Relaxed point defects in Mg4In2N (I41/amd)

Each is one defect in a periodic cell, named by the atoms that it adds and removes. Nearby atoms may have rearranged, and its site needn't be the most stable one. Unless it was free, the lattice is the bulk crystal's, which may come from another functional.

One Mg vacancy (In20Mg39N10), relaxed in r2SCAN:
69
Lattice="8.786 -4.393 0 -4.393 -8.786 0 10.9825 -19.7685 -13.1699" pbc="T T T"
In 8.797 -27.46 -12.183
In 13.167 -27.457 -12.179
In 8.797 -23.058 -12.18
In 13.166 -23.054 -12.181
In 17.569 -23.062 -12.165
Mg 6.591 -25.272 -11.989
Mg 10.987 -25.257 -11.986
Mg 15.372 -25.248 -11.983
Mg 10.989 -20.856 -11.985
Mg 15.368 -20.879 -11.987
N 10.991 -25.257 -9.875
Mg 6.593 -23.062 -9.915
Mg 10.979 -23.054 -9.905
N 6.587 -20.868 -9.871
N 10.984 -20.857 -9.868
N 15.369 -20.87 -9.875
Mg 6.586 -18.673 -9.898
Mg 10.982 -18.667 -9.902
Mg 15.377 -18.673 -9.916
N 10.988 -16.469 -9.882
Mg 13.185 -25.262 -9.818
Mg 8.791 -25.243 -9.824
Mg 8.787 -20.86 -9.832
Mg 13.17 -20.864 -9.82
Mg 8.785 -16.491 -9.828
Mg 6.591 -16.477 -7.763
Mg 10.985 -16.47 -7.764
Mg 6.589 -12.076 -7.764
Mg 6.65 -20.869 -7.735
Mg 10.922 -20.864 -7.734
In 4.391 -18.668 -7.578
In 13.178 -18.658 -7.58
In 8.787 -14.289 -7.58
In 8.783 -23.026 -7.546
In 8.79 -18.703 -7.543
In 6.608 -18.682 -5.626
In 2.183 -14.288 -5.621
In 6.59 -14.277 -5.606
In 11 -14.264 -5.621
In 6.573 -9.875 -5.623
Mg 4.383 -16.477 -5.432
Mg 8.797 -16.481 -5.43
Mg 4.383 -12.072 -5.431
Mg 8.796 -12.078 -5.431
Mg 2.294 -7.682 -3.465
Mg 6.494 -7.693 -3.462
Mg 6.591 -16.489 -3.357
Mg 2.197 -12.08 -3.359
Mg 6.588 -12.067 -3.357
N 4.377 -16.477 -3.321
Mg 0.007 -14.355 -3.349
Mg 4.37 -14.28 -3.277
Mg 8.813 -14.275 -3.276
N 0.002 -12.097 -3.32
N 4.39 -12.067 -3.319
N 8.801 -12.081 -3.321
Mg 8.786 -9.885 -3.279
Mg 4.388 -9.807 -3.348
N 4.393 -7.689 -3.139
Mg 0 -12.114 -1.212
Mg 4.394 -12.045 -1.211
Mg 0.034 -7.689 -1.215
Mg 8.754 -7.686 -1.215
Mg 4.393 -7.687 -1.107
In -2.193 -9.885 -1.012
In 2.188 -9.9 -0.991
In 6.604 -9.895 -0.994
In 2.187 -5.482 -0.994
In 6.6 -5.478 -0.991
